Relaxed structures from a DFT study of CHC(CH)OH adsorbed on Ni(111)

They can include metastable forms and reference structures, such as a clean host or a free molecule. Learned potentials proposed many of the starting structures, and made any amorphous part.

A slab (C3H3Ni64O, net moment 37.8 μB), relaxed in rev-vdW-DF2 with the first 32 atoms held:
71
Lattice="9.8909 0 0 -4.9455 8.5658 0 0 0 22.5" pbc="T T F"
Ni 0 0 6
Ni 2.473 0 6
Ni 4.946 0 6
Ni 7.418 0 6
Ni -1.236 2.141 6
Ni 1.236 2.141 6
Ni 3.709 2.141 6
Ni 6.182 2.141 6
Ni -2.473 4.283 6
Ni 0 4.283 6
Ni 2.473 4.283 6
Ni 4.946 4.283 6
Ni -3.709 6.424 6
Ni -1.236 6.424 6
Ni 1.236 6.424 6
Ni 3.709 6.424 6
Ni 0 1.428 8.019
Ni 2.473 1.428 8.019
Ni 4.946 1.428 8.019
Ni 7.418 1.428 8.019
Ni -1.236 3.569 8.019
Ni 1.236 3.569 8.019
Ni 3.709 3.569 8.019
Ni 6.182 3.569 8.019
Ni -2.473 5.71 8.019
Ni 0 5.71 8.019
Ni 2.473 5.71 8.019
Ni 4.946 5.71 8.019
Ni -3.709 7.852 8.019
Ni -1.236 7.852 8.019
Ni 1.236 7.852 8.019
Ni 3.709 7.852 8.019
Ni 1.23 0.707 10.04
Ni 3.724 0.709 10.04
Ni 6.192 0.711 10.045
Ni 8.652 0.71 10.044
Ni 0.01 2.857 10.023
Ni 2.476 2.855 10.027
Ni 4.945 2.857 10.024
Ni 7.422 2.853 10.024
Ni -1.227 4.996 10.025
Ni 1.247 5.007 10.037
Ni 3.71 5.006 10.037
Ni 6.183 4.995 10.025
Ni -2.467 7.142 10.024
Ni 0.01 7.141 10.031
Ni 2.478 7.138 10.047
Ni 4.947 7.141 10.032
Ni 2.48 -0.001 12.016
Ni 1.246 2.141 12.026
Ni 3.71 2.141 12.025
Ni -1.212 2.194 12.016
Ni 6.17 2.195 12.018
Ni -2.465 4.286 12.027
Ni 0.012 4.282 12.026
Ni 2.48 4.276 12.021
Ni 4.95 4.282 12.027
Ni -3.672 6.405 12.012
Ni -1.255 6.406 12.013
Ni 0.008 0.004 12.087
Ni 4.952 0.004 12.085
Ni 7.426 0.112 12.106
Ni 1.216 6.397 12.091
Ni 3.746 6.394 12.09
C 1.235 7.684 13.478
C 3.742 7.683 13.479
H 0.369 7.897 14.14
H 4.624 7.869 14.135
C 2.488 7.958 14.116
O 2.425 8.548 15.341
H 8.272 0.205 15.64

A slab (C3H3Ni64O, net moment 38.4 μB), relaxed in rev-vdW-DF2 with the first 32 atoms held:
71
Lattice="9.8909 0 0 -4.9455 8.5658 0 0 0 22.5" pbc="T T F"
Ni 0 0 6
Ni 2.473 0 6
Ni 4.946 0 6
Ni 7.418 0 6
Ni -1.236 2.141 6
Ni 1.236 2.141 6
Ni 3.709 2.141 6
Ni 6.182 2.141 6
Ni -2.473 4.283 6
Ni 0 4.283 6
Ni 2.473 4.283 6
Ni 4.946 4.283 6
Ni -3.709 6.424 6
Ni -1.236 6.424 6
Ni 1.236 6.424 6
Ni 3.709 6.424 6
Ni 0 1.428 8.019
Ni 2.473 1.428 8.019
Ni 4.946 1.428 8.019
Ni 7.418 1.428 8.019
Ni -1.236 3.569 8.019
Ni 1.236 3.569 8.019
Ni 3.709 3.569 8.019
Ni 6.182 3.569 8.019
Ni -2.473 5.71 8.019
Ni 0 5.71 8.019
Ni 2.473 5.71 8.019
Ni 4.946 5.71 8.019
Ni -3.709 7.852 8.019
Ni -1.236 7.852 8.019
Ni 1.236 7.852 8.019
Ni 3.709 7.852 8.019
Ni 1.24 0.712 10.03
Ni 3.715 0.711 10.027
Ni 6.188 0.721 10.037
Ni 8.661 0.721 10.027
Ni 0.003 2.854 10.049
Ni 2.476 2.853 10.03
Ni 4.958 2.85 10.039
Ni 7.426 2.862 10.038
Ni -1.238 4.988 10.038
Ni 1.234 4.989 10.026
Ni 3.71 4.995 10.023
Ni 6.185 4.996 10.033
Ni -2.462 7.131 10.038
Ni -0.003 7.129 10.037
Ni 2.473 7.139 10.017
Ni 4.947 7.139 10.023
Ni 0.01 0.001 12.026
Ni 1.26 2.128 12.027
Ni 3.72 2.131 12.029
Ni 2.479 4.275 12.025
Ni 4.905 4.293 12.018
Ni 1.271 6.428 12.006
Ni 3.713 6.424 12.022
Ni 6.154 6.456 12.017
Ni 2.488 8.536 12.008
Ni -2.458 8.561 12.029
Ni 0.006 8.563 12.015
Ni -1.211 2.109 12.102
Ni 6.194 2.145 12.093
Ni 0.045 4.279 12.097
Ni 7.338 4.33 12.115
Ni -1.234 6.412 12.094
C 7.571 2.761 13.495
C -1.055 4.926 13.5
C -1.934 3.986 14.131
H 6.953 2.117 14.157
H -0.758 5.773 14.159
O 7.4 4.236 15.348
H -2.233 5.13 15.644

A slab (C3H3Ni64O, net moment 38.2 μB), relaxed in rev-vdW-DF2 with the first 32 atoms held:
71
Lattice="9.8909 0 0 -4.9455 8.5658 0 0 0 22.5" pbc="T T F"
Ni 0 0 6
Ni 2.473 0 6
Ni 4.946 0 6
Ni 7.418 0 6
Ni -1.236 2.141 6
Ni 1.236 2.141 6
Ni 3.709 2.141 6
Ni 6.182 2.141 6
Ni -2.473 4.283 6
Ni 0 4.283 6
Ni 2.473 4.283 6
Ni 4.946 4.283 6
Ni -3.709 6.424 6
Ni -1.236 6.424 6
Ni 1.236 6.424 6
Ni 3.709 6.424 6
Ni 0 1.428 8.019
Ni 2.473 1.428 8.019
Ni 4.946 1.428 8.019
Ni 7.418 1.428 8.019
Ni -1.236 3.569 8.019
Ni 1.236 3.569 8.019
Ni 3.709 3.569 8.019
Ni 6.182 3.569 8.019
Ni -2.473 5.71 8.019
Ni 0 5.71 8.019
Ni 2.473 5.71 8.019
Ni 4.946 5.71 8.019
Ni -3.709 7.852 8.019
Ni -1.236 7.852 8.019
Ni 1.236 7.852 8.019
Ni 3.709 7.852 8.019
Ni 1.246 0.714 10.026
Ni 3.722 0.712 10.031
Ni 6.192 0.716 10.046
Ni 8.663 0.709 10.025
Ni 7.422 2.845 10.045
Ni 0.012 2.854 10.023
Ni 2.491 2.851 10.039
Ni 4.954 2.851 10.046
Ni -1.24 4.985 10.04
Ni 1.243 4.992 10.027
Ni 3.721 4.983 10.038
Ni 6.19 4.986 10.031
Ni -2.462 7.132 10.025
Ni 0.008 7.147 10.041
Ni 2.48 7.129 10.024
Ni 4.95 7.13 10.025
Ni -1.169 2.122 12.018
Ni 1.251 2.14 12.027
Ni 0.012 4.279 12.026
Ni 2.477 4.28 12.023
Ni -3.7 6.45 12.012
Ni -1.226 6.417 12.016
Ni 1.246 6.414 12.026
Ni 3.717 6.414 12.026
Ni -2.49 8.546 12.013
Ni 2.524 8.518 12.019
Ni -4.929 8.557 12.027
Ni 3.686 2.124 12.091
Ni 6.29 2.079 12.107
Ni -2.458 4.273 12.09
Ni 4.946 4.315 12.088
Ni 0.015 8.555 12.088
C 4.815 1.49 13.478
C 6.055 3.668 13.484
H 4.571 0.631 14.141
C 5.67 2.442 14.12
H 6.648 4.343 14.143
O 6.147 2.094 15.346
H 6.768 2.78 15.658
